Relaxed surfaces of KAlSi3O8 (P-1)

Miller indices refer to the conventional cell with roughly a = 7.2 Å, b = 7.6 Å, c = 7.9 Å, alpha = 113.1°, beta = 104.2°, gamma = 103.6°. A slab's termination, or an adsorbate's site, needn't be the most stable one. Unless it was free, the lattice is the bulk crystal's, which may come from another functional.

A (100) slab (4 Al, 4 K, 32 O and 12 Si atoms), relaxed in r2SCAN with the first 22 atoms held:
52
Lattice="7.6348 0 0 -3.1065 7.306 0 0 0 28.3576" pbc="T T F"
Si 6.63 1.252 11.896
Si -1.635 6.776 11.966
O 0.491 0.716 12.323
O -0.158 7.299 12.416
O -1.111 2.714 12.544
O 5.57 0.235 12.613
O -2.051 5.453 12.745
Si 1.235 6.496 12.665
Al 5.155 3.768 12.765
K 1.687 3.003 13.3
O 1.296 5.734 14.066
O 4.334 3.535 14.291
K 3.943 6.266 15.058
O 0.045 3.816 15.613
Al 0.474 5.502 15.592
O 3.166 1.728 15.744
Si 4.394 2.773 15.692
O -0.895 6.555 15.813
O 5.787 1.97 15.941
O 0.61 1.248 16.034
Si -0.37 2.494 16.392
Si 2.106 0.711 16.461
O -1.579 6.397 7.76
K 1.264 1.503 8.365
Si -1.579 5.572 9.066
O 1.665 6.479 9.116
O 3.911 2.015 9.214
O 4.826 4.505 9.262
O -0.228 4.646 9.421
Al 5.023 0.782 9.469
O 2.253 3.896 9.556
Si 3.796 3.486 9.928
Si 1.24 5.12 9.868
O 6.447 1.207 10.294
O -1.654 6.618 10.368
O 3.972 3.377 11.524
O 1.358 5.377 11.487
O 1.657 5.892 16.833
O 4.272 3.892 16.87
O -0.352 2.652 17.99
O 2.29 0.757 18.064
Si 1.834 5.784 18.429
Si 4.39 4.149 18.489
O 3.377 5.373 18.802
Al 3.713 1.181 18.889
O -1.777 4.624 18.937
O 0.803 4.764 19.096
O 1.719 7.255 19.144
O 3.964 2.791 19.242
Si -0.426 3.697 19.291
K -0.163 0.461 19.992
O -0.427 2.872 20.597

A (-111) slab (6 Al, 6 K, 48 O and 18 Si atoms), relaxed in r2SCAN with the first 26 atoms held:
78
Lattice="9.1976 0 0 0.1605 9.3319 0 0 0 27.6339" pbc="T T F"
O 8.668 2.034 12.031
K 5.157 4.854 12.012
O 2.339 8.762 12.025
Si 1.654 4.757 12.919
Al 5.04 1.389 12.986
O 0.347 5.725 12.994
O 6.232 9.319 13.048
Si 0.138 2.123 13.471
O 1.247 3.314 13.564
Si 2.459 9.303 13.563
O 3.504 1.008 13.723
O 2.906 5.304 13.744
O 7.687 7.32 13.752
O 0.878 0.736 13.882
O 5.659 2.752 13.89
O 5.06 7.048 13.911
O 7.318 4.742 14.07
Si 6.266 8.085 14.071
Si 8.427 5.933 14.163
O 8.218 2.331 14.64
Al 3.524 6.667 14.648
O 2.494 8.069 14.585
Si 6.911 3.299 14.715
K 3.408 3.202 15.622
O 9.095 6.022 15.603
O 6.386 8.626 15.609
K 0.987 1.075 7.948
O 8.409 5.995 8.268
O 6.085 8.58 8.258
O 5.268 1.684 8.932
O 1.863 5.426 8.982
Si 6.395 0.56 9.206
Al 0.616 6.586 9.252
O 7.841 1.248 9.351
O 3.372 3.344 9.451
Si 5.564 7.769 9.633
O 1.418 8.154 9.575
O 0.78 3.033 9.681
Si 7.64 5.592 9.652
Si 1.983 4.099 9.847
O 6.128 6.278 9.785
O 2.931 0.808 9.873
Si 4.067 1.995 9.982
O 7.405 4.057 10.121
O 3.995 7.699 10.067
Al 8.417 2.652 10.367
Si 2.708 8.651 10.423
O 6.266 8.953 10.548
O 8.693 6.371 10.626
O 4.683 2.113 11.442
O 2.149 4.54 11.409
K 8.664 8.672 11.74
K 9.259 8.716 15.894
O 6.416 3.516 16.225
O 3.882 5.943 16.192
O 9.069 1.685 17.008
O 2.459 8.435 17.086
Si 6.018 8.737 17.211
Al 0.148 5.405 17.267
O 1.16 3.999 17.513
O 4.57 0.357 17.566
Si 4.497 6.061 17.652
O 2.437 1.778 17.849
Si 6.582 3.957 17.787
O 5.634 7.248 17.761
Si 3.001 0.287 18.001
Si 0.925 2.464 17.982
O 7.785 5.023 17.953
O 7.307 9.234 18.059
O 5.193 4.712 18.183
O 0.723 6.808 18.283
Al 7.949 1.47 18.382
Si 2.17 7.496 18.428
O 6.701 2.63 18.652
O 3.297 6.372 18.702
O 0.156 2.061 19.366
O 2.64 8.808 19.376
K 7.578 6.981 19.686

A (110) slab (6 Al, 6 K, 48 O and 18 Si atoms), relaxed in r2SCAN with the first 34 atoms held:
78
Lattice="7.939 0 0 1.1996 11.6399 0 0 0 28.1835" pbc="T T F"
O 0.909 3.81 11.788
Si 2.44 4.354 11.853
O 6.382 3.113 11.992
Al 2.649 9.337 11.97
Al 4.877 2.287 12.283
O 1.145 8.511 12.261
Si 5.087 7.27 12.401
O 6.617 7.814 12.465
O 4.033 8.452 12.543
Si 7.77 3.082 12.795
O 2.757 10.893 12.761
O 0.351 1.543 12.969
O 2.609 5.168 13.254
O 4.991 6.226 13.649
Si 0.833 0.238 13.787
K 5.423 10.734 13.793
O 4.727 1.947 13.988
O 7.752 3.853 14.195
Si 3.707 5.563 14.397
K 8.255 6.706 14.39
O 8.687 11.215 14.535
O 1.93 0.633 14.929
O 4.188 4.258 15.215
Si 4.709 2.718 15.389
O 2.982 6.547 15.422
O 1.706 8.989 15.641
O 7.061 9.626 15.719
Si 8.591 10.17 15.783
Al 7.601 3.513 15.9
O 4.594 8.929 15.923
O 6.096 2.687 16.191
Al 3.09 8.103 16.213
Si 2.1 1.446 16.331
O 3.63 1.99 16.395
O 6.809 9.667 7.592
O 4.102 9.375 7.881
O 1.589 9.048 7.975
Si 5.488 9.867 8.367
Al 8.153 9.629 8.775
O 4.711 4.923 8.908
Si 2.879 8.756 8.858
O 3.278 7.233 9.057
O 8.025 11.225 9.584
O 5.466 10.701 9.708
K 7.041 4.97 9.835
Si 3.919 5.911 9.794
O 7.572 8.486 10.004
O 2.811 9.603 10.234
K 2.03 0.899 10.551
O 2.583 5.344 10.599
Si 6.783 11.279 10.606
O 4.929 6.49 10.999
O 4.915 0.906 11.255
Si 7.646 8.726 11.6
O 3.425 3.098 11.785
O 7.088 10.257 11.836
O 6.59 7.183 16.348
O 1.114 2.702 16.399
Si 6.032 8.714 16.583
O 7.563 4.894 16.928
O 8.749 10.95 17.184
O 1.956 0.456 17.585
K 2.51 4.901 17.633
Si 6.895 6.161 17.578
O 2.928 7.838 17.949
O 6.106 8.954 18.179
K 5.437 0.83 18.348
Si 1.82 11.53 18.39
O 8.212 6.739 18.476
O 5.653 6.216 18.599
O 2.461 10.207 19.126
O 7.767 0.877 19.276
Si 2.86 8.684 19.326
Al 5.525 7.811 19.409
Si 8.19 7.573 19.816
O 4.15 8.393 20.208
O 1.637 8.065 20.303
O 6.869 7.773 20.592

A (001) slab (4 Al, 4 K, 32 O and 12 Si atoms), relaxed in r2SCAN:
52
Lattice="7.2437 0 0 -1.8061 7.4181 0 0 0 31.0438" pbc="T T F"
O -0.776 4.063 7.668
K 3.981 4.271 7.874
Si -0.273 3.928 9.129
O 1.237 4.539 9.496
O -0.277 2.38 9.694
O 5.931 4.714 10.17
O 5.462 7.304 10.411
Al 1.904 5.245 10.866
O 3.57 5.475 10.941
Si -0.193 1.416 10.972
Si 5.15 5.829 10.997
O 1.148 1.862 11.807
O 5.775 1.422 11.922
O 1.047 5.775 12.216
O 5.638 5.779 12.564
O 3.354 2.183 13.173
Si -0.155 6.08 13.246
Si 1.836 1.728 13.269
Al 5.004 1.692 13.44
O 1.682 0.184 13.795
K 3.462 4.791 14.125
O 1.107 2.733 14.318
O 5.695 3.047 14.311
O 5.099 0.291 14.496
O 0.024 5.137 14.551
Si -0.168 3.537 14.947
Si 5.165 0.276 16.097
O -0.102 3.523 16.548
O 3.167 6.094 16.493
O 6.545 0.766 16.732
O 3.889 1.08 16.726
K -0.272 6.44 16.919
O 3.314 3.63 17.248
Al -0.008 2.121 17.604
Si 3.161 2.085 17.775
Si 3.346 5.152 17.797
O 1.642 1.63 17.87
O 4.796 5.453 18.48
O 2.143 5.456 18.827
O 6.465 2.391 19.121
O 3.848 1.951 19.237
Si 5.285 5.403 20.047
Si 5.189 2.397 20.072
O -0.38 5.757 20.103
Al 1.286 5.987 20.178
O 4.973 3.927 20.632
O 4.503 6.517 20.874
O 5.274 1.433 21.349
O 1.954 6.693 21.548
Si 3.463 7.304 21.915
K -0.791 6.96 23.17
O 3.967 7.168 23.375
